Relaxed structures from a DFT study of C substituting for Si at the coincidence interface of B20 CoSi(001) with N-terminated TiN(111)

They can include metastable forms and reference structures, such as a clean host or a free molecule. Learned potentials proposed many of the starting structures, and made any amorphous part.

A periodic cell (CCo64Si63), relaxed in r2SCAN:
128
Lattice="0 8.7648 8.7648 8.7648 0 8.7648 8.7648 8.7648 0" pbc="T T T"
Co 0.711 0.739 0.736
Co 5.071 5.107 0.723
Co 8.193 7.303 1.645
Co 3.812 2.977 1.776
Co 6.045 3.828 2.882
Si 5.112 5.97 2.928
Co 5.996 8.213 2.911
Co 10.398 8.238 2.926
Co 1.752 3.84 2.974
Si 9.535 10.377 2.976
C 3.633 3.66 3.658
Co 2.95 1.78 3.837
Co 7.242 6.012 3.842
Co 2.857 6.074 3.825
Si 8.14 8.165 3.783
Co 7.279 10.409 3.831
Co 4.832 4.86 4.856
Co 5.079 0.727 5.095
Si 5.942 2.932 5.137
Co 0.699 5.099 5.103
Co 9.463 5.109 5.1
Si 5.921 7.329 5.129
Co 5.076 9.491 5.105
Co 9.467 9.498 5.101
Si 10.327 7.348 5.15
Si 10.325 11.727 5.197
Si 7.301 5.133 5.946
Co 8.185 2.915 6.02
Si 2.904 5.14 5.966
Co 3.817 7.271 6.009
Co 8.168 7.284 6.006
Co 12.569 7.307 6.015
Si 7.312 9.529 5.969
Si 11.698 9.547 5.965
Co 8.178 11.677 6.027
Co 3.8 2.885 6.07
Co 5.984 3.845 7.267
Co 10.381 3.834 7.303
Si 5.105 5.949 7.326
Si 9.501 5.973 7.337
Co 1.62 8.221 7.3
Co 5.982 8.197 7.28
Co 10.369 8.213 7.285
Co 14.765 8.219 7.295
Si 5.126 10.355 7.345
Si 9.502 10.354 7.349
Si 13.894 10.356 7.349
Co 5.991 12.597 7.303
Co 10.363 12.598 7.317
Si 9.508 14.745 7.351
Co 7.275 1.648 8.218
Si 8.137 3.786 8.164
Co 2.887 6.024 8.21
Co 7.256 6.01 8.193
Co 11.649 6.031 8.202
Si 3.758 8.168 8.162
Si 8.129 8.157 8.154
Si 12.519 8.176 8.157
Co 2.902 10.426 8.234
Co 7.261 10.397 8.209
Co 11.643 10.401 8.22
Si 8.133 12.547 8.172
Si 12.514 12.549 8.164
Co 7.27 14.793 8.215
Co 5.081 5.104 9.488
Co 9.47 5.105 9.491
Si 5.945 7.34 9.525
Si 10.326 7.353 9.526
Si 14.717 7.354 9.532
Co 5.077 9.495 9.494
Co 9.457 9.485 9.482
Co 13.852 9.496 9.489
Si 5.941 11.726 9.543
Si 10.33 11.731 9.54
Si 14.716 11.732 9.536
Co 9.464 13.88 9.493
Si 10.338 16.122 9.542
Si 10.349 2.979 9.559
Si 11.699 5.201 10.349
Co 8.21 2.93 10.423
Si 7.32 5.154 10.352
Co 3.806 7.307 10.405
Co 8.185 7.289 10.393
Co 12.57 7.321 10.387
Si 7.325 9.53 10.351
Si 11.703 9.544 10.355
Si 16.094 9.546 10.363
Si 2.952 9.563 10.374
Co 8.195 11.671 10.397
Co 12.571 11.686 10.404
Si 7.324 13.922 10.352
Si 11.702 13.924 10.356
Si 9.519 5.969 11.722
Co 6.003 8.206 11.674
Co 10.373 8.223 11.667
Si 5.172 10.353 11.723
Si 9.516 10.358 11.727
Si 13.896 10.359 11.726
Co 10.379 12.6 11.682
Co 14.765 12.596 11.68
Si 9.511 14.744 11.728
Si 13.896 14.74 11.725
Si 8.148 8.161 12.543
Si 12.521 8.168 12.539
Si 8.14 12.542 12.545
Si 12.523 12.551 12.548
Si 12.53 16.941 12.546
Co 7.279 6.019 12.594
Co 7.293 10.391 12.594
Co 11.658 10.408 12.596
Si 16.913 12.55 12.554
Co 11.656 14.793 12.593
Si 10.327 7.352 13.918
Co 9.468 9.492 13.877
Si 10.331 11.73 13.92
Si 14.712 11.729 13.92
Co 13.847 13.875 13.871
Si 14.719 16.11 13.917
Si 7.326 9.536 14.742
Si 11.704 9.539 14.74
Si 11.701 13.924 14.736
Si 16.082 13.92 14.743
Co 8.191 7.299 14.789
Co 12.568 11.684 14.789
Si 9.517 10.366 16.119
Si 13.892 14.747 16.106
Si 12.522 12.558 16.937
Si 16.911 16.939 16.936

A periodic cell (CCo72N60Si71Ti45), relaxed in r2SCAN with the first 54 atoms held:
249
Lattice="8.7644 0 0 -4.3822 13.1466 0 0.7467 -0.1852 22.2947" pbc="T T T"
Ti 0.09 1.75 17.892
Ti 5.977 6.956 17.897
Ti 0.124 12.297 17.925
Ti 6.015 1.684 18.019
Ti 1.597 4.384 18.033
Ti 4.493 4.379 17.973
Ti 3.064 6.923 18.027
Ti 3.074 1.722 18.06
Ti 7.395 4.309 18.058
Ti 0.034 7.047 18.051
Ti 1.582 9.596 18.06
Ti 4.477 9.56 18.067
Ti -1.312 9.662 18.142
Ti -2.784 12.291 18.069
Ti 3.059 12.15 18.187
N 5.948 5.239 18.941
N 3.077 0.031 19.008
N 5.958 -0.015 18.958
N 1.532 2.603 18.969
N 4.574 2.638 19.04
N 7.462 2.602 19.043
N 3.011 5.203 19.038
N 0.084 5.272 19.012
N 8.906 0.105 19.114
N 4.559 7.703 19.064
N -1.406 7.953 19.092
N 0.186 10.664 19.104
N 1.567 7.877 19.211
N 3.033 10.432 19.178
N -2.846 10.471 19.238
Co 2.188 0.262 20.638
Si 5.327 7.133 20.629
Co -2.133 9.058 20.647
Co 2.132 9.245 20.639
Co 6.234 0.248 20.744
Si 5.294 2.733 20.652
Si 1.304 2.799 20.677
Si 0.887 11.247 20.675
Si -0.209 4.94 20.756
Co 2.172 4.979 20.778
Co 6.237 5.01 20.767
Si 1.281 7.085 20.806
Si -3.098 11.272 20.809
Si 8.546 0.301 20.894
Co 7.627 2.656 21.034
Co 3.392 11.308 21.538
Si 4.17 0.264 21.617
Si -0.113 9.065 21.648
Si 4.188 4.735 21.657
Co -0.956 6.961 21.7
Si 4.215 9.076 21.666
Co 3.294 2.582 21.787
Co 3.347 6.999 21.851
Co -1.056 11.274 21.852
Co 0.262 1.772 0.31
Co 4.803 1.875 0.523
Si 1.212 4.103 0.647
Si 5.736 4.081 0.55
Co 0.394 6.206 0.643
Co 4.794 10.551 0.637
Si 1.296 12.82 0.62
Si -3.16 12.869 0.642
Co 4.799 6.248 0.689
Si 5.674 8.432 0.686
Si 1.267 8.491 0.731
Co 0.433 10.61 0.651
Si 6.995 1.873 1.298
Si 2.644 1.85 1.493
Si -1.72 6.211 1.47
Si 2.635 10.674 1.484
Co 3.51 12.783 1.538
Co -0.874 3.966 1.554
Co 3.554 4.006 1.558
Si 2.655 6.247 1.569
Co -0.853 8.388 1.588
Co 3.533 8.421 1.611
Si -1.721 10.618 1.585
Co -0.855 12.785 1.567
Co 1.292 0.556 2.806
Co 5.694 0.561 2.781
Si 0.421 2.663 2.83
Si 4.844 2.673 2.826
Co 1.299 4.914 2.82
Co 5.702 4.912 2.8
Si 0.441 7.067 2.898
Si 4.836 7.066 2.897
Co 1.305 9.335 2.864
Co 5.681 9.316 2.865
Si 0.445 11.47 2.9
Si 4.809 11.46 2.887
Si 3.446 0.493 3.693
Si 7.808 0.505 3.66
Co 2.566 2.72 3.712
Co 6.951 2.721 3.717
Si -0.936 4.872 3.674
Si 3.453 4.871 3.685
Si -0.938 9.263 3.736
Si 3.429 9.281 3.739
Co -1.807 7.124 3.756
Co 2.569 7.132 3.766
Co -1.809 11.505 3.777
Co 2.574 11.511 3.761
Co 0.375 1.81 4.991
Co 4.764 1.81 4.998
Si 5.623 4.047 5.033
Si 1.243 4.059 5.03
Co 0.37 6.211 5.028
Co 4.747 6.208 5.022
Si 1.237 8.462 5.11
Si 5.618 8.457 5.101
Co 0.359 10.603 5.053
Co 4.733 10.597 5.059
Si -3.149 12.812 5.067
Si 1.233 12.814 5.087
Si 2.628 1.847 5.859
Si 6.99 1.861 5.869
Co -0.908 4.012 5.898
Co 3.483 3.989 5.899
Si -1.766 6.263 5.878
Si 2.607 6.273 5.892
Co 3.46 12.771 5.941
Co -0.91 8.42 5.971
Co 3.45 8.43 5.996
Si -1.764 10.644 5.953
Si 2.579 10.657 5.962
Co -0.888 12.752 5.974
Co 1.315 0.535 7.173
Co 5.662 0.554 7.207
Si 0.441 2.7 7.161
Co 1.299 4.936 7.169
Co 5.668 4.914 7.157
Si 4.781 7.096 7.226
Co 5.66 9.338 7.244
Co 1.235 9.359 7.245
Si 4.791 2.648 7.282
Si 0.404 7.104 7.298
Si 4.758 11.463 7.286
Si 0.37 11.453 7.505
Si 3.405 4.828 8.031
Si 3.474 0.514 8.125
Si 7.757 0.453 8.089
Co 2.59 2.702 8.102
Co 6.937 2.768 8.12
Si -0.96 4.879 8.057
Co -1.855 7.072 8.089
Co 2.493 7.132 8.182
Si -0.945 9.238 8.201
Co -1.847 11.47 8.236
Si 3.233 9.252 8.264
Co 2.441 11.567 8.347
Co 0.331 1.853 9.178
Co 4.696 6.14 9.227
Co 0.381 6.142 9.348
Si 1.264 4.05 9.382
Si 5.606 4.063 9.38
Si 5.481 8.393 9.446
Co 4.602 10.566 9.364
Si -3.155 12.934 9.408
Co 4.815 1.825 9.574
Co 0.081 10.477 9.958
Si 1.1 8.233 10.116
Si 1.209 12.763 10.114
Si 7.079 1.841 10.229
Si 2.295 1.881 10.348
Si 2.608 5.997 10.256
Co -1.189 8.112 10.267
Co -1.108 12.895 10.277
Co 3.523 3.884 10.383
Co -0.736 4.049 10.398
Si 6.736 5.993 10.386
Co 3.481 8.057 10.419
Si -2.134 10.384 10.389
Co 3.636 12.781 10.374
C 3.544 10.906 10.787
N 7.386 2.622 11.8
N 4.508 2.673 11.816
N 3.025 5.211 11.825
N 1.682 7.919 11.826
N 1.641 2.461 11.925
N 0.059 5.164 11.94
N 0.23 10.515 11.935
N 3.092 10.499 11.909
N 1.636 13 11.892
N 8.931 -0.069 12.048
N 6.029 5.419 11.963
N 4.518 7.94 12.005
N -2.712 10.501 12.044
N 3.06 -0.016 12.072
N -1.306 7.87 12.102
Ti 4.549 0.954 12.832
Ti 0.154 3.473 12.881
Ti 0.152 8.816 12.913
Ti 7.472 0.813 12.953
Ti 3.056 3.49 12.984
Ti 5.942 3.551 12.973
Ti 1.536 6.069 12.995
Ti 4.535 6.196 12.964
Ti 5.99 8.745 13.037
Ti -1.23 11.42 12.977
Ti 1.602 0.827 13.093
Ti -1.29 6.159 13.122
Ti 3.061 8.704 13.068
Ti 1.597 11.367 13.111
Ti 4.609 11.425 13.119
N 5.97 1.748 14.21
N 1.578 4.339 14.234
N 4.508 4.396 14.226
N 0.118 1.723 14.277
N 3.088 1.744 14.269
N 7.44 4.344 14.255
N 0.168 7.001 14.3
N 3.033 6.991 14.261
N 5.966 7.019 14.313
N -1.29 9.637 14.33
N 1.607 9.621 14.316
N 4.522 9.633 14.332
N -2.763 12.231 14.344
N 3.075 12.248 14.307
N 0.159 12.252 14.311
Ti 7.43 2.64 15.436
Ti 3.058 5.261 15.446
Ti 3.072 -0.012 15.49
Ti 6.003 0.018 15.474
Ti 1.594 2.624 15.478
Ti 4.521 2.61 15.467
Ti 0.13 5.212 15.523
Ti 5.96 5.255 15.476
Ti -1.293 7.897 15.522
Ti 1.585 7.882 15.52
Ti 4.492 7.878 15.528
Ti 0.154 10.479 15.539
Ti 8.879 -0.049 15.565
Ti -2.769 10.491 15.571
Ti 3.077 10.499 15.586
N 1.609 0.862 16.726
N 4.518 0.902 16.704
N 7.43 0.864 16.695
N 0.117 3.497 16.683
N 3.041 3.492 16.694
N 5.977 3.491 16.671
N -1.315 6.127 16.704
N 1.569 6.123 16.73
N 4.487 6.102 16.704
N 1.622 11.385 16.746
N 3.043 8.725 16.795
N 0.119 8.777 16.792
N 5.981 8.769 16.759
N -1.336 11.384 16.759
N 4.517 11.361 16.817

A periodic cell (CCo72N60Si71Ti45), relaxed in r2SCAN with the first 54 atoms held:
249
Lattice="8.7644 0 0 -4.3822 13.1466 0 0.7467 -0.1852 22.2947" pbc="T T T"
Ti 0.09 1.75 17.892
Ti 5.977 6.956 17.897
Ti 0.124 12.297 17.925
Ti 6.015 1.684 18.019
Ti 1.597 4.384 18.033
Ti 4.493 4.379 17.973
Ti 3.064 6.923 18.027
Ti 3.074 1.722 18.06
Ti 7.395 4.309 18.058
Ti 0.034 7.047 18.051
Ti 1.582 9.596 18.06
Ti 4.477 9.56 18.067
Ti -1.312 9.662 18.142
Ti -2.784 12.291 18.069
Ti 3.059 12.15 18.187
N 5.948 5.239 18.941
N 3.077 0.031 19.008
N 5.958 -0.015 18.958
N 1.532 2.603 18.969
N 4.574 2.638 19.04
N 7.462 2.602 19.043
N 3.011 5.203 19.038
N 0.084 5.272 19.012
N 8.906 0.105 19.114
N 4.559 7.703 19.064
N -1.406 7.953 19.092
N 0.186 10.664 19.104
N 1.567 7.877 19.211
N 3.033 10.432 19.178
N -2.846 10.471 19.238
Co 2.188 0.262 20.638
Si 5.327 7.133 20.629
Co -2.133 9.058 20.647
Co 2.132 9.245 20.639
Co 6.234 0.248 20.744
Si 5.294 2.733 20.652
Si 1.304 2.799 20.677
Si 0.887 11.247 20.675
Si -0.209 4.94 20.756
Co 2.172 4.979 20.778
Co 6.237 5.01 20.767
Si 1.281 7.085 20.806
Si -3.098 11.272 20.809
Si 8.546 0.301 20.894
Co 7.627 2.656 21.034
Co 3.392 11.308 21.538
Si 4.17 0.264 21.617
Si -0.113 9.065 21.648
Si 4.188 4.735 21.657
Co -0.956 6.961 21.7
Si 4.215 9.076 21.666
Co 3.294 2.582 21.787
Co 3.347 6.999 21.851
Co -1.056 11.274 21.852
Co 0.282 1.758 0.301
Co 4.836 1.863 0.512
Si 5.769 4.066 0.543
Si 1.234 4.091 0.648
Co 0.423 6.193 0.639
Co 4.822 10.535 0.629
Co 0.463 10.6 0.64
Si 1.327 12.811 0.617
Si -3.134 12.864 0.646
Co 4.831 6.232 0.68
Si 5.698 8.421 0.682
Si 1.289 8.483 0.728
Si 7.029 1.85 1.296
Si 2.688 1.829 1.488
Si -1.681 6.184 1.458
Si 2.672 10.657 1.477
Co 3.553 12.76 1.542
Co -0.833 3.932 1.557
Co 3.599 3.978 1.552
Si 2.696 6.223 1.559
Co -0.815 8.363 1.584
Co 3.575 8.395 1.606
Si -1.678 10.599 1.576
Co -0.812 12.765 1.564
Co 1.361 0.521 2.814
Co 5.761 0.526 2.786
Si 0.486 2.629 2.83
Si 4.91 2.639 2.818
Co 1.366 4.877 2.82
Co 5.771 4.872 2.796
Si 0.505 7.033 2.885
Si 4.902 7.03 2.878
Co 1.371 9.305 2.858
Co 5.751 9.283 2.857
Si 0.508 11.443 2.89
Si 4.879 11.431 2.879
Si 3.521 0.451 3.696
Si 7.886 0.466 3.666
Co 2.64 2.669 3.712
Co 7.031 2.67 3.714
Si -0.86 4.824 3.674
Si 3.525 4.822 3.676
Co -1.728 7.072 3.737
Si -0.86 9.223 3.726
Si 3.506 9.245 3.72
Co 2.65 11.475 3.748
Co 2.644 7.083 3.75
Co -1.731 11.463 3.773
Co 0.479 1.756 4.997
Co 4.868 1.754 4.988
Si 1.337 4 5.031
Si 5.727 3.99 5.023
Co 4.848 6.141 4.99
Co 0.473 6.153 5.011
Co 4.836 10.55 5.042
Co 0.46 10.557 5.041
Si 1.335 8.412 5.088
Si 5.723 8.398 5.064
Si -3.051 12.768 5.072
Si 1.33 12.762 5.094
Si 2.735 1.776 5.867
Si 7.106 1.797 5.87
Co -0.786 3.94 5.912
Co 3.585 3.92 5.886
Si -1.653 6.196 5.856
Si 2.714 6.193 5.866
Co 3.568 8.355 5.931
Si -1.651 10.582 5.938
Si 2.687 10.61 5.926
Co -0.789 8.351 5.951
Co -0.792 12.692 5.98
Co 3.573 12.709 5.953
Co 5.805 4.836 7.138
Co 1.411 0.46 7.207
Co 5.814 0.463 7.214
Si 0.572 2.62 7.212
Si 4.951 2.585 7.225
Co 1.418 4.858 7.172
Si 4.909 6.996 7.178
Co 5.809 9.233 7.19
Co 1.397 9.303 7.219
Si 0.549 7.045 7.28
Si 4.905 11.391 7.262
Si 0.497 11.387 7.494
Si 3.523 4.714 8.023
Si 7.916 0.411 8.127
Co 2.76 2.563 8.101
Co 7.124 2.687 8.113
Si -0.835 4.829 8.073
Co -1.707 6.996 8.056
Co 2.655 7.033 8.111
Si 3.481 9.143 8.1
Si 3.585 0.378 8.17
Si -0.775 9.156 8.18
Co -1.694 11.366 8.261
Co 2.549 11.495 8.439
Co 4.826 6.028 9.182
Co 0.6 1.814 9.317
Co 0.548 6.103 9.339
Co 4.809 10.474 9.265
Co 5.009 1.749 9.38
Si 1.385 4.01 9.372
Si 5.727 3.973 9.365
Si 5.669 8.284 9.366
Si -3.051 12.738 9.41
Co 0.388 10.372 9.899
Si 1.333 12.826 10.103
Si 7.213 1.83 10.242
Co 2.835 1 10.297
Co 3.492 3.64 10.345
Si 2.794 5.955 10.251
Co -1.036 8.052 10.258
Si 1.288 8.127 10.274
Co 3.665 8.084 10.257
Si 2.784 10.258 10.342
Co -0.677 4.083 10.415
Si 6.786 5.955 10.408
Si -1.959 10.212 10.373
Co 3.722 12.831 10.372
C 1.842 2.528 10.706
N 7.37 2.665 11.811
N 3.005 0.032 11.924
N 4.439 2.75 11.89
N 2.988 5.286 11.884
N -2.718 10.509 11.941
N 0.12 10.565 11.925
N 1.526 13.043 11.89
N 8.893 -0.022 12.012
N 1.516 2.647 12.003
N 0.03 5.198 11.968
N 6 5.43 11.97
N 1.531 7.867 12.032
N 4.472 7.95 12.002
N 2.978 10.537 12.039
N -1.361 7.907 12.088
Ti 4.46 1.019 12.79
Ti 0.079 8.867 12.941
Ti 1.553 0.855 13.028
Ti 7.406 0.858 12.966
Ti 0.053 3.559 13.007
Ti 5.897 3.581 12.965
Ti 1.488 6.12 13.026
Ti 4.495 6.229 12.972
Ti 3.042 8.762 13.01
Ti 4.521 11.424 12.966
Ti -1.307 11.516 12.952
Ti 3.034 3.58 13.057
Ti -1.338 6.207 13.13
Ti 5.948 8.774 13.072
Ti 1.535 11.407 13.102
N 3.042 1.77 14.247
N 5.934 1.766 14.207
N 4.484 4.437 14.249
N 0.087 1.735 14.282
N 1.539 4.381 14.288
N 7.391 4.38 14.286
N 0.116 7.019 14.346
N 3.004 7.025 14.3
N 5.935 7.051 14.322
N 1.552 9.645 14.34
N -1.338 9.666 14.33
N 4.486 9.663 14.319
N -2.812 12.262 14.287
N 0.101 12.282 14.302
N 3.037 12.27 14.279
Ti 3.036 0.027 15.475
Ti 5.963 0.036 15.469
Ti 8.854 -0.031 15.528
Ti 1.562 2.621 15.487
Ti 4.498 2.623 15.463
Ti 7.395 2.644 15.459
Ti 3.029 5.274 15.481
Ti 5.938 5.276 15.48
Ti -1.333 7.931 15.539
Ti 1.558 7.907 15.536
Ti 4.471 7.897 15.539
Ti 0.105 5.231 15.559
Ti -2.808 10.522 15.558
Ti 0.094 10.508 15.553
Ti 3.045 10.525 15.564
N 1.586 0.867 16.722
N 4.498 0.909 16.702
N 7.412 0.872 16.686
N 0.095 3.505 16.693
N 3.022 3.498 16.701
N 5.957 3.499 16.68
N -1.332 6.142 16.712
N 1.555 6.14 16.743
N 4.471 6.116 16.713
N 1.603 11.398 16.738
N 3.027 8.742 16.795
N 0.105 8.797 16.795
N 5.96 8.793 16.762
N -1.362 11.404 16.753
N 4.493 11.38 16.808

A periodic cell (CCo72N60Si71Ti45), relaxed in r2SCAN with the first 54 atoms held:
249
Lattice="8.7644 0 0 -4.3822 13.1466 0 0.7467 -0.1852 22.2947" pbc="T T T"
Ti 0.09 1.75 17.892
Ti 5.977 6.956 17.897
Ti 0.124 12.297 17.925
Ti 6.015 1.684 18.019
Ti 1.597 4.384 18.033
Ti 4.493 4.379 17.973
Ti 3.064 6.923 18.027
Ti 3.074 1.722 18.06
Ti 7.395 4.309 18.058
Ti 0.034 7.047 18.051
Ti 1.582 9.596 18.06
Ti 4.477 9.56 18.067
Ti -1.312 9.662 18.142
Ti -2.784 12.291 18.069
Ti 3.059 12.15 18.187
N 5.948 5.239 18.941
N 3.077 0.031 19.008
N 5.958 -0.015 18.958
N 1.532 2.603 18.969
N 4.574 2.638 19.04
N 7.462 2.602 19.043
N 3.011 5.203 19.038
N 0.084 5.272 19.012
N 8.906 0.105 19.114
N 4.559 7.703 19.064
N -1.406 7.953 19.092
N 0.186 10.664 19.104
N 1.567 7.877 19.211
N 3.033 10.432 19.178
N -2.846 10.471 19.238
Co 2.188 0.262 20.638
Si 5.327 7.133 20.629
Co -2.133 9.058 20.647
Co 2.132 9.245 20.639
Co 6.234 0.248 20.744
Si 5.294 2.733 20.652
Si 1.304 2.799 20.677
Si 0.887 11.247 20.675
Si -0.209 4.94 20.756
Co 2.172 4.979 20.778
Co 6.237 5.01 20.767
Si 1.281 7.085 20.806
Si -3.098 11.272 20.809
Si 8.546 0.301 20.894
Co 7.627 2.656 21.034
Co 3.392 11.308 21.538
Si 4.17 0.264 21.617
Si -0.113 9.065 21.648
Si 4.188 4.735 21.657
Co -0.956 6.961 21.7
Si 4.215 9.076 21.666
Co 3.294 2.582 21.787
Co 3.347 6.999 21.851
Co -1.056 11.274 21.852
Co 0.278 1.771 0.304
Co 4.83 1.878 0.513
Si 5.766 4.084 0.546
Si 1.234 4.106 0.648
Co 0.419 6.207 0.641
Co 4.816 10.549 0.629
Co 0.458 10.613 0.639
Si 1.324 12.827 0.616
Si -3.136 12.877 0.641
Co 4.828 6.246 0.68
Si 5.697 8.435 0.68
Si 1.288 8.497 0.724
Si 7.024 1.881 1.293
Si 2.684 1.857 1.492
Si -1.686 6.21 1.465
Si 2.668 10.681 1.473
Co 3.544 12.79 1.537
Co -0.839 3.965 1.56
Co 3.591 4.006 1.555
Si 2.693 6.245 1.562
Co -0.819 8.387 1.583
Co 3.57 8.417 1.605
Si -1.682 10.623 1.577
Co -0.821 12.792 1.562
Co 1.344 0.564 2.802
Co 5.747 0.569 2.777
Si 0.475 2.672 2.832
Si 4.901 2.681 2.822
Co 1.357 4.913 2.821
Co 5.761 4.909 2.801
Si 0.498 7.067 2.885
Si 4.897 7.064 2.883
Co 1.363 9.34 2.851
Co 5.741 9.317 2.852
Si 0.5 11.48 2.88
Si 4.869 11.469 2.869
Si 3.506 0.505 3.688
Si 7.87 0.519 3.657
Co 2.627 2.726 3.711
Co 7.013 2.727 3.718
Si -0.872 4.874 3.682
Si 3.521 4.87 3.683
Co -1.736 7.118 3.743
Co 2.638 7.125 3.747
Si -0.87 9.268 3.72
Si 3.499 9.289 3.713
Co 2.638 11.523 3.735
Co -1.746 11.515 3.759
Co 0.449 1.823 4.993
Co 4.841 1.815 4.992
Si 1.322 4.065 5.039
Si 5.717 4.051 5.049
Co 0.46 6.213 5.016
Co 4.847 6.197 5.008
Co 0.447 10.614 5.026
Co 4.822 10.608 5.031
Si 1.328 8.465 5.077
Si 5.717 8.456 5.068
Si -3.071 12.832 5.058
Si 1.313 12.826 5.076
Si 2.702 1.86 5.864
Si 7.077 1.87 5.87
Co -0.816 4.032 5.928
Co 3.577 3.994 5.905
Si -1.661 6.268 5.882
Si 2.712 6.265 5.868
Co 3.566 8.417 5.927
Si -1.665 10.658 5.918
Si 2.679 10.67 5.907
Co 3.545 12.776 5.935
Co -0.798 8.426 5.952
Co -0.812 12.77 5.958
Co 1.387 0.546 7.18
Co 5.759 0.54 7.2
Si 0.537 2.721 7.183
Co 1.418 4.948 7.169
Co 5.79 4.917 7.189
Si 4.921 7.083 7.209
Co 5.802 9.329 7.183
Co 1.385 9.372 7.185
Si 4.885 11.479 7.248
Si 4.886 2.639 7.254
Si 0.545 7.126 7.283
Si 0.481 11.46 7.438
Si 3.541 4.85 8.043
Si 3.533 0.499 8.121
Si 7.849 0.459 8.098
Co 2.682 2.726 8.105
Co 7.06 2.761 8.101
Si -0.859 4.947 8.14
Co -1.692 7.133 8.067
Co 2.671 7.124 8.098
Si 3.467 9.229 8.091
Si -0.773 9.29 8.173
Co -1.726 11.462 8.202
Co 2.512 11.554 8.414
Co 0.424 1.876 9.205
Co 4.78 10.564 9.247
Si 5.719 3.975 9.338
Co 4.851 6.137 9.307
Co 0.607 6.209 9.33
Si 1.376 4.087 9.396
Si 5.695 8.407 9.389
Si -3.112 12.884 9.412
Co 4.86 1.81 9.49
Co 0.385 10.517 9.999
Si 7.139 1.859 10.233
Si 1.266 12.831 10.153
Si 2.765 6.075 10.258
Si 1.309 8.218 10.288
Co 3.662 8.172 10.265
Co -0.994 8.271 10.252
Co -1.058 12.871 10.292
Si 2.39 1.899 10.368
Co 3.608 3.91 10.36
Co -0.636 4.078 10.369
Si -1.987 10.447 10.378
Si 2.792 10.352 10.356
Co 3.67 12.871 10.38
C 5.765 5.243 10.67
N 7.37 2.645 11.812
N 3.014 5.249 11.844
N 1.636 2.462 11.925
N 4.482 2.674 11.884
N 0.043 5.177 11.89
N 1.591 13.018 11.939
N 8.915 -0.053 12.022
N 5.89 5.3 11.954
N -1.374 7.877 12.004
N 1.528 7.859 12.032
N 4.449 7.91 12.002
N -2.743 10.498 11.983
N 0.157 10.522 11.979
N 3.021 -0.003 12.072
N 2.992 10.526 12.07
Ti 4.509 0.945 12.883
Ti 0.133 3.469 12.872
Ti 7.442 0.823 12.953
Ti 3.043 3.51 12.96
Ti 1.481 6.084 12.996
Ti -1.319 6.18 12.956
Ti 5.928 8.737 13.044
Ti 0.067 8.812 12.971
Ti 3.033 8.751 13.005
Ti -1.299 11.435 12.996
Ti 4.533 11.402 12.99
Ti 1.573 0.826 13.109
Ti 5.931 3.464 13.086
Ti 4.439 6.224 13.082
Ti 1.55 11.369 13.14
N 5.953 1.728 14.235
N 1.553 4.338 14.24
N 7.415 4.356 14.24
N 0.095 1.73 14.277
N 3.059 1.744 14.286
N 4.472 4.387 14.258
N 0.093 6.979 14.295
N 2.988 7.002 14.3
N 5.945 7.008 14.285
N -1.344 9.634 14.333
N 4.488 9.633 14.326
N -2.808 12.224 14.332
N 0.115 12.251 14.337
N 3.052 12.252 14.311
N 1.554 9.614 14.355
Ti 3.044 -0.014 15.512
Ti 5.974 0.044 15.475
Ti 1.568 2.612 15.483
Ti 4.497 2.622 15.483
Ti 7.414 2.631 15.452
Ti 0.079 5.205 15.506
Ti 3.026 5.239 15.481
Ti 5.947 5.269 15.469
Ti -1.35 7.877 15.505
Ti 1.572 7.869 15.528
Ti 4.465 7.88 15.54
Ti 8.863 -0.059 15.561
Ti -2.799 10.491 15.561
Ti 0.099 10.483 15.564
Ti 3.049 10.491 15.581
N 1.589 0.858 16.73
N 4.501 0.901 16.713
N 7.421 0.858 16.698
N 0.104 3.5 16.684
N 3.023 3.489 16.706
N 5.966 3.492 16.677
N -1.33 6.124 16.702
N 1.549 6.12 16.729
N 4.474 6.1 16.706
N 1.605 11.379 16.746
N 3.019 8.723 16.798
N 0.1 8.773 16.786
N 5.962 8.768 16.757
N -1.36 11.384 16.766
N 4.496 11.363 16.815
